Relaxed point defects in InGa5Al2N8 (I-4m2)

Each is one defect in a periodic cell, named by the atoms that it adds and removes. Nearby atoms may have rearranged, and its site needn't be the most stable one. Unless it was free, the lattice is the bulk crystal's, which may come from another functional.

In in place of one N atom (Al12Ga30In7N47, charge +2, atomic moments summing to 1.3 μB), loosely relaxed in r2SCAN+rVV10:
96
Lattice="-6.3959 0 -9.0384 -3.1979 9.5938 -4.5192 9.5938 3.1979 -4.5192" pbc="T T T"
Ga -1.618 11.194 -15.806
Ga 1.366 10.721 -15.631
N -3.206 11.323 -14.716
N 0.02 8.018 -14.63
N -0.121 11.072 -14.517
Al -6.075 9.612 -14.022
Al 3.19 6.413 -13.565
In -3.122 9.595 -13.559
Ga 0.004 6.378 -13.531
In -9.48 9.594 -13.474
In 3.21 9.572 -13.53
Al -0.024 9.52 -13.435
N -4.76 6.388 -12.474
N 1.527 3.197 -12.372
N -1.635 6.4 -12.444
N 1.648 6.392 -12.434
N -4.961 9.594 -12.438
N 1.492 9.587 -12.356
N -1.488 9.563 -12.308
In -7.282 9.579 -11.908
Ga -4.799 4.786 -11.311
Ga -1.602 4.806 -11.296
Ga 1.56 4.796 -11.283
Ga -4.758 7.946 -11.32
Ga -1.591 7.967 -11.254
Ga 1.607 7.987 -11.262
Ga 4.806 8.123 -11.276
Ga -1.584 11.188 -11.271
Ga 1.61 11.188 -11.269
Ga 4.58 5.252 -11.129
N -3.141 1.663 -10.278
N -6.39 4.671 -10.214
N -0.02 4.661 -10.201
N -3.21 4.852 -10.153
N -6.43 8.127 -10.246
N 0.011 8.11 -10.182
N 0.012 11.063 -10.193
N -3.214 7.958 -10.142
N 3.217 7.971 -10.117
N 3.224 11.246 -10.129
N 3.088 4.894 -10.024
Ga -3.19 3.227 -9.057
Al 0.001 3.203 -9.04
Ga 3.191 3.195 -8.995
Al 6.39 3.197 -8.992
Al -3.202 6.403 -9.034
In 0.001 6.379 -9.022
Al 3.181 6.446 -8.953
Ga -3.202 9.592 -9.04
Al 0.009 9.592 -9.04
Ga 3.22 9.616 -9.029
N -4.843 3.372 -7.956
N -1.571 3.207 -7.944
N 1.553 3.185 -7.915
N 4.835 3.196 -7.919
N -1.742 6.39 -7.878
N 1.719 6.374 -7.853
N 4.693 6.401 -7.856
N -4.661 6.476 -7.865
N -4.828 9.593 -7.929
N -1.566 9.594 -7.941
N 1.585 9.605 -7.931
N 4.854 9.597 -7.917
Ga -1.562 1.644 -6.798
Ga -1.606 4.81 -6.784
Ga 1.605 4.787 -6.765
Ga 4.806 4.806 -6.76
Ga 8.007 7.863 -6.757
Ga -1.608 7.983 -6.81
Ga 1.678 7.959 -6.838
Ga 4.829 7.994 -6.763
Ga -4.766 8.032 -6.743
N -3.229 1.458 -5.726
N -3.196 4.919 -5.688
N 3.206 4.929 -5.69
N 3.223 7.872 -5.686
N 0.051 7.958 -5.738
N -0.008 1.627 -5.628
N -0.01 4.746 -5.633
N 6.424 4.766 -5.624
N -3.155 7.885 -5.648
In -3.173 3.209 -4.498
Al 0.007 3.191 -4.523
In 3.217 3.206 -4.521
Al 6.448 3.22 -4.518
Al -3.2 6.38 -4.529
Ga 0.012 6.375 -4.539
Al 3.214 6.393 -4.532
N 1.472 3.208 -3.372
N 4.971 3.253 -3.393
N -1.642 6.22 -3.435
N -1.448 3.118 -3.35
Ga 1.59 1.619 -2.298
Ga 4.877 1.674 -2.349
Ga -1.564 1.565 -2.228
N 0.046 1.71 -1.129

In in place of one N atom (Al12Ga30In7N47, charge +4), loosely relaxed in r2SCAN+rVV10:
96
Lattice="-6.3959 0 -9.0384 -3.1979 9.5938 -4.5192 9.5938 3.1979 -4.5192" pbc="T T T"
Ga -1.631 11.193 -15.822
Ga 1.397 10.616 -15.545
N -3.214 11.319 -14.714
N 0.016 8.034 -14.642
N -0.095 11.107 -14.557
Al -5.965 9.61 -14.104
Al 3.183 6.403 -13.572
In -3.114 9.592 -13.571
Ga 0.004 6.383 -13.534
In -9.456 9.595 -13.46
In 3.211 9.552 -13.51
Al -0.037 9.528 -13.434
N -4.76 6.38 -12.476
N 1.545 3.196 -12.377
N -1.634 6.406 -12.449
N 1.65 6.396 -12.441
N -5.027 9.596 -12.448
N 1.482 9.596 -12.365
N -1.503 9.576 -12.314
In -7.138 9.581 -11.819
Ga -4.79 4.774 -11.314
Ga -1.595 4.812 -11.304
Ga 1.556 4.8 -11.3
Ga -4.736 7.911 -11.322
Ga -1.588 7.969 -11.261
Ga 1.597 7.986 -11.27
Ga 4.807 8.132 -11.276
Ga 1.605 11.186 -11.258
Ga 4.821 11.234 -11.253
Ga 4.613 5.365 -11.038
N -6.472 8.139 -10.278
N -3.172 1.651 -10.242
N -6.387 4.672 -10.217
N -0.011 4.663 -10.211
N -3.206 4.854 -10.157
N 0.007 8.116 -10.189
N 0.007 11.063 -10.193
N 3.119 4.864 -10.062
N -3.22 7.964 -10.147
N 3.214 7.958 -10.126
N 3.219 11.239 -10.125
Ga -3.171 3.243 -9.068
Al 6.381 9.586 -9.053
Al 0.009 3.212 -9.047
Ga 3.191 3.198 -8.974
Al 6.379 3.195 -8.957
Al -3.196 6.404 -9.039
In -0.014 6.382 -9.037
Al 3.163 6.439 -8.95
In 6.42 6.426 -8.992
Ga -3.204 9.593 -9.039
Al -0.002 9.591 -9.042
Ga 3.21 9.609 -9.027
N -4.83 3.319 -7.965
N -1.566 3.216 -7.95
N 1.554 3.185 -7.92
N 4.83 3.196 -7.911
N -1.746 6.395 -7.877
N 1.701 6.362 -7.859
N 4.68 6.393 -7.86
N -4.661 6.477 -7.871
N -4.836 9.593 -7.935
N -1.573 9.593 -7.942
N 1.569 9.598 -7.916
N 4.847 9.593 -7.919
Ga -1.537 1.679 -6.803
Ga -1.601 4.82 -6.787
Ga 1.602 4.78 -6.762
Ga 1.663 7.939 -6.847
Ga 8.008 7.853 -6.756
Ga -1.626 7.987 -6.817
Ga 4.814 7.995 -6.767
Ga 1.615 1.603 -6.748
Ga 4.803 4.805 -6.747
N -3.268 1.444 -5.764
N -3.196 4.916 -5.689
N 3.2 4.927 -5.691
N 3.201 7.869 -5.685
N 0.014 7.969 -5.701
N -0.017 1.627 -5.63
N -0.013 4.745 -5.632
N 6.423 4.768 -5.622
N -3.157 7.897 -5.639
Al 0.014 3.192 -4.524
In 3.217 3.205 -4.522
Al 6.451 3.218 -4.52
Ga 0.025 6.362 -4.545
Al 3.217 6.384 -4.533
N -1.448 3.116 -3.352
N 1.472 3.202 -3.371
N 4.97 3.252 -3.391
N -1.635 6.275 -3.441
Ga 4.874 1.682 -2.357
Ga 1.578 1.613 -2.305
Ga -1.568 1.558 -2.217
N 0.048 1.696 -1.122

In in place of one N atom (Al12Ga30In7N47, charge -2), loosely relaxed in r2SCAN+rVV10:
96
Lattice="-6.3959 0 -9.0384 -3.1979 9.5938 -4.5192 9.5938 3.1979 -4.5192" pbc="T T T"
Ga -1.627 11.197 -15.887
N -0.068 11.09 -14.763
N -3.209 11.345 -14.765
N 0.021 8.059 -14.638
In -3.145 9.65 -13.571
Al -3.206 6.456 -13.498
Ga 0.048 6.463 -13.508
Al -6.373 9.597 -13.536
Al 0.03 9.621 -13.531
In 3.162 9.68 -13.518
N 1.665 6.393 -12.454
N 1.465 3.204 -12.415
N -4.751 6.39 -12.44
N -1.619 6.43 -12.434
N -7.857 9.599 -12.394
N -4.87 9.614 -12.416
N -1.442 9.607 -12.38
N 1.457 9.411 -12.347
Ga 1.563 4.804 -11.365
Ga -4.71 7.988 -11.359
Ga -7.981 4.796 -11.283
Ga -4.811 4.793 -11.294
Ga -1.619 4.798 -11.326
Ga 4.805 4.789 -11.284
Ga -7.979 8.016 -11.282
Ga -1.533 8.019 -11.278
Ga 4.808 7.998 -11.28
Ga -1.548 11.205 -11.302
Ga 4.796 11.189 -11.286
Ga 1.628 7.897 -11.247
Ga 1.587 10.889 -11.064
N -0.021 4.673 -10.255
N -6.283 8.08 -10.333
N -6.39 4.706 -10.185
N 3.121 4.906 -10.241
N 0.031 8.07 -10.151
N -3.19 1.566 -10.135
N -3.204 4.849 -10.149
N 3.218 7.93 -10.113
N -3.138 7.966 -10.145
N -0.098 10.927 -10.06
N 3.287 11.128 -10.002
Al -6.036 9.612 -9.273
Ga 2.959 3.205 -9.187
Al -0.066 3.219 -9.093
Al -6.387 3.221 -9.043
Ga -3.223 3.212 -9.042
In -0.005 6.334 -9.006
In 6.354 6.309 -8.99
Al -3.199 6.405 -9.022
Al 3.205 6.371 -9.003
Ga 3.25 9.519 -8.97
Ga -3.056 9.604 -9.033
Al 0.014 9.501 -8.943
N -1.586 3.252 -7.986
N -4.835 3.209 -7.933
N 1.389 3.201 -7.932
In 4.869 3.175 -7.878
N -4.668 6.394 -7.865
N -4.634 9.596 -7.939
N 1.594 9.55 -7.885
N 4.866 9.591 -7.92
N -1.736 6.387 -7.845
N 1.725 6.378 -7.85
N 4.643 6.562 -7.827
N -1.508 9.552 -7.847
Ga -1.511 1.66 -6.862
Ga -1.622 4.79 -6.75
Ga 1.603 4.783 -6.766
Ga 7.996 4.802 -6.767
Ga -1.598 7.962 -6.727
Ga 1.631 7.957 -6.734
Ga 4.825 8.078 -6.731
Ga 4.773 5.075 -6.567
N -3.084 1.539 -5.833
N -3.2 4.888 -5.651
N -3.188 7.843 -5.659
N 0.037 1.645 -5.629
N -0.016 4.754 -5.609
N 3.092 5.025 -5.567
N 3.223 7.898 -5.646
N 0.021 8.016 -5.59
N 6.475 4.851 -5.501
In 3.216 3.188 -4.607
Al 0.002 3.194 -4.498
Al 6.381 3.197 -4.531
Al -3.186 6.372 -4.506
Ga 0.009 6.381 -4.492
N 1.49 3.197 -3.356
N 4.903 3.196 -3.368
N -1.623 6.391 -3.403
N -1.474 3.201 -3.342
Ga 1.607 1.612 -2.254
Ga 4.788 1.602 -2.277
N 0.023 1.745 -1.159
In 0.006 0.004 -0.008

In in place of one N atom (Al12Ga30In7N47, charge +3, atomic moments summing to 0.7 μB), loosely relaxed in r2SCAN+rVV10:
96
Lattice="-6.3959 0 -9.0384 -3.1979 9.5938 -4.5192 9.5938 3.1979 -4.5192" pbc="T T T"
Ga -1.618 11.192 -15.81
Ga 1.405 10.682 -15.65
N -3.212 11.319 -14.71
N 0.012 8.024 -14.634
N -0.08 11.097 -14.562
Al -5.946 9.604 -14.119
Al 3.184 6.418 -13.565
In -3.111 9.592 -13.561
Ga 0.002 6.383 -13.53
Al -0.019 9.534 -13.45
In -9.468 9.591 -13.451
In 3.207 9.568 -13.516
N -4.768 6.385 -12.471
N -5.026 9.596 -12.453
N 1.536 3.197 -12.367
N -1.639 6.406 -12.445
N 1.645 6.398 -12.434
N 1.483 9.595 -12.356
N -1.489 9.575 -12.318
In -7.169 9.573 -11.89
Ga -4.803 4.781 -11.307
Ga -1.6 4.815 -11.297
Ga 1.565 4.802 -11.287
Ga -4.758 7.922 -11.31
Ga -1.588 7.972 -11.259
Ga 1.601 7.992 -11.264
Ga 4.801 8.134 -11.274
Ga 1.607 11.189 -11.261
Ga 4.824 11.234 -11.25
Ga 4.617 5.27 -11.155
N -3.172 1.652 -10.241
N -6.396 4.677 -10.214
N -0.014 4.663 -10.206
N -3.209 4.858 -10.157
N -6.447 8.137 -10.243
N 0.005 8.117 -10.182
N 0.009 11.064 -10.188
N 3.128 4.875 -10.064
N -3.218 7.967 -10.149
N 3.21 7.972 -10.118
N 3.218 11.243 -10.118
Ga -3.191 3.247 -9.054
Al 6.383 9.572 -9.051
Al 0.005 3.211 -9.041
Ga 3.202 3.199 -8.993
Al 6.39 3.2 -8.966
Al -3.203 6.408 -9.035
In -0.01 6.381 -9.031
Al 3.185 6.433 -8.971
In 6.416 6.411 -9.004
Ga -3.207 9.594 -9.037
Al -0.003 9.593 -9.037
Ga 3.211 9.612 -9.023
N -4.844 3.389 -7.966
N -1.571 3.212 -7.947
N 1.56 3.184 -7.926
N 4.833 3.198 -7.908
N -1.745 6.393 -7.877
N 1.718 6.359 -7.87
N 4.682 6.398 -7.853
N -4.661 6.487 -7.864
N -4.827 9.592 -7.921
N -1.573 9.594 -7.936
N 1.568 9.602 -7.908
N 4.846 9.593 -7.913
Ga 1.671 7.931 -6.853
Ga 1.619 1.602 -6.751
Ga -1.557 1.67 -6.789
Ga -1.609 4.814 -6.782
Ga 1.606 4.779 -6.767
Ga 4.804 4.807 -6.75
Ga 8.001 7.847 -6.755
Ga -1.629 7.984 -6.81
Ga 4.819 7.991 -6.763
N -3.231 1.451 -5.72
N -3.201 4.913 -5.689
N 3.2 4.929 -5.687
N 3.2 7.871 -5.68
N 0.021 7.96 -5.712
N -0.009 1.624 -5.634
N -0.009 4.739 -5.638
N 6.42 4.767 -5.616
N -3.159 7.89 -5.634
Al 0.007 3.188 -4.521
In 3.211 3.207 -4.518
Al 6.449 3.22 -4.514
Ga 0.009 6.355 -4.538
Al 3.209 6.387 -4.526
N 1.469 3.204 -3.366
N 4.966 3.255 -3.388
N -1.645 6.201 -3.449
N -1.449 3.107 -3.348
Ga 4.875 1.688 -2.351
Ga 1.572 1.615 -2.295
Ga -1.567 1.559 -2.216
N 0.044 1.701 -1.112

In in place of one N atom (Al12Ga30In7N47, charge +1, atomic moments summing to 0.6 μB), loosely relaxed in r2SCAN+rVV10:
96
Lattice="-6.3959 0 -9.0384 -3.1979 9.5938 -4.5192 9.5938 3.1979 -4.5192" pbc="T T T"
Ga -1.607 11.193 -15.796
Ga 1.366 10.743 -15.718
N -3.204 11.321 -14.714
N 0.02 8.011 -14.624
N -0.107 11.062 -14.522
Al -6.076 9.608 -14.019
Al 3.195 6.42 -13.56
Ga 0.004 6.377 -13.528
In -9.498 9.595 -13.456
In -3.125 9.597 -13.549
In 3.211 9.578 -13.53
Al -0.012 9.524 -13.445
N -4.764 6.392 -12.471
N 1.507 3.198 -12.36
N -1.637 6.4 -12.442
N 1.645 6.394 -12.43
N -4.959 9.594 -12.437
N -1.479 9.561 -12.312
N 1.493 9.583 -12.348
In -7.324 9.572 -11.958
Ga -4.806 4.791 -11.308
Ga -1.604 4.807 -11.292
Ga 1.572 4.798 -11.271
Ga -4.784 7.953 -11.308
Ga -1.592 7.969 -11.254
Ga 1.611 7.989 -11.258
Ga 4.805 8.136 -11.274
Ga -1.582 11.188 -11.275
Ga 1.613 11.189 -11.271
Ga 4.576 5.21 -11.224
N -3.138 1.665 -10.28
N -6.394 4.671 -10.211
N -0.022 4.661 -10.197
N -3.21 4.856 -10.154
N -6.414 8.121 -10.21
N 0.011 8.11 -10.177
N 0.014 11.064 -10.191
N -3.212 7.961 -10.145
N 3.216 7.98 -10.11
N 3.223 11.249 -10.124
N 3.099 4.903 -10.025
Ga -3.205 3.229 -9.046
Al -0.002 3.201 -9.036
Ga 3.201 3.195 -9.013
Al 6.397 3.199 -8.996
Al -3.206 6.408 -9.032
In 0.004 6.378 -9.016
Al 3.197 6.442 -8.965
Ga -3.203 9.593 -9.04
Al 0.009 9.592 -9.036
Ga 3.223 9.619 -9.026
N -4.852 3.437 -7.962
N -1.574 3.204 -7.943
N 1.558 3.184 -7.921
N 4.836 3.197 -7.914
N -1.741 6.389 -7.878
N 1.731 6.373 -7.859
N -4.656 6.49 -7.858
N -4.82 9.592 -7.919
N -1.564 9.596 -7.939
N 1.586 9.608 -7.93
N 4.854 9.597 -7.915
N 4.695 6.407 -7.85
Ga -1.584 1.637 -6.785
Ga -1.61 4.806 -6.782
Ga 1.608 4.786 -6.769
Ga 4.808 4.807 -6.763
Ga 8.007 7.845 -6.755
Ga -1.611 7.984 -6.803
Ga 1.683 7.957 -6.841
Ga 4.834 7.995 -6.759
Ga -4.762 8.036 -6.74
N -3.205 1.465 -5.689
N -3.198 4.921 -5.688
N 3.206 4.932 -5.687
N 3.224 7.875 -5.682
N 0.059 7.953 -5.749
N -0.001 1.626 -5.633
N -0.005 4.742 -5.638
N 6.424 4.765 -5.62
N -3.158 7.884 -5.645
In -3.174 3.204 -4.503
Al 0.004 3.187 -4.524
In 3.213 3.207 -4.519
Al 6.443 3.221 -4.515
Al -3.194 6.374 -4.527
Ga -0.002 6.374 -4.532
Al 3.208 6.396 -4.527
N 1.47 3.209 -3.371
N 4.966 3.255 -3.391
N -1.648 6.148 -3.446
N -1.446 3.104 -3.349
Ga 1.586 1.62 -2.289
Ga 4.877 1.676 -2.345
Ga -1.561 1.562 -2.229
N 0.042 1.713 -1.126

In in place of one N atom (Al12Ga30In7N47, charge -1, atomic moments summing to 0.7 μB), loosely relaxed in r2SCAN+rVV10:
96
Lattice="-6.3959 0 -9.0384 -3.1979 9.5938 -4.5192 9.5938 3.1979 -4.5192" pbc="T T T"
Ga -1.621 11.201 -15.877
N -3.195 11.348 -14.753
N -0.035 11.103 -14.737
N 0.021 8.054 -14.643
In -3.145 9.645 -13.566
Al -3.205 6.46 -13.49
Ga 0.046 6.452 -13.508
Al -6.37 9.597 -13.541
Al 0.029 9.599 -13.53
In 3.168 9.665 -13.53
N 1.471 3.201 -12.413
N -4.752 6.386 -12.44
N -1.613 6.429 -12.43
N 1.671 6.376 -12.444
N 1.462 9.4 -12.356
N -7.856 9.598 -12.398
N -4.871 9.613 -12.413
N -1.438 9.608 -12.377
Ga 1.576 4.795 -11.35
Ga -4.705 7.982 -11.363
Ga -7.98 4.793 -11.289
Ga -4.807 4.79 -11.292
Ga -1.61 4.799 -11.317
Ga -7.962 8.008 -11.305
Ga -1.533 8.017 -11.273
Ga -1.565 11.192 -11.285
Ga 4.794 11.185 -11.295
Ga 1.627 7.888 -11.244
Ga 1.507 10.851 -11.077
N -6.283 8.07 -10.34
N -6.392 4.699 -10.188
N -0.004 4.675 -10.243
N 3.164 4.871 -10.195
N -3.186 1.567 -10.135
N -3.199 4.848 -10.146
N 3.219 7.932 -10.116
N -3.142 7.966 -10.145
N 0.033 8.078 -10.148
N 3.24 11.155 -10.056
N -0.118 10.932 -10.042
Al -6.036 9.616 -9.326
Ga 2.935 3.177 -9.205
Al -0.05 3.223 -9.083
Al -6.384 3.216 -9.047
Ga -3.213 3.213 -9.043
In -0.007 6.343 -9
In 6.358 6.321 -8.997
Al -3.197 6.404 -9.023
Al 3.208 6.387 -8.996
Ga 3.234 9.538 -8.987
Ga -3.072 9.599 -9.03
Al 0.001 9.5 -8.927
N -1.568 3.255 -7.983
N -4.832 3.209 -7.934
N 1.445 3.201 -7.925
N -4.672 6.394 -7.869
N -4.675 9.595 -7.947
N 1.593 9.558 -7.885
N 4.857 9.612 -7.924
In 4.915 3.183 -7.848
N -1.738 6.387 -7.844
N 1.729 6.381 -7.848
N 4.648 6.573 -7.831
N -1.528 9.552 -7.842
Ga -1.507 1.662 -6.87
Ga -4.772 1.595 -6.784
Ga -4.784 4.801 -6.766
Ga 1.601 4.8 -6.751
Ga 7.998 4.806 -6.771
Ga -1.621 4.794 -6.749
Ga -1.604 7.96 -6.725
Ga 1.63 7.963 -6.732
Ga 4.82 8.089 -6.735
Ga 4.748 5.108 -6.565
N -3.083 1.552 -5.843
N -3.203 4.892 -5.655
N -3.202 7.845 -5.664
N 0.029 1.643 -5.626
N -0.014 4.752 -5.61
N 3.093 5.026 -5.558
N 3.224 7.898 -5.646
N 0.018 8.016 -5.592
N 6.46 4.84 -5.521
In 3.215 3.195 -4.585
Al 0.002 3.194 -4.496
Al 6.38 3.202 -4.526
Al -3.19 6.375 -4.513
Ga 0.01 6.381 -4.495
In -3.189 9.597 -4.533
N 1.488 3.196 -3.353
N 4.911 3.199 -3.362
N -1.628 6.389 -3.408
N -1.476 3.199 -3.346
Ga 1.607 1.613 -2.251
Ga 4.795 1.606 -2.269
N 0.017 1.742 -1.162
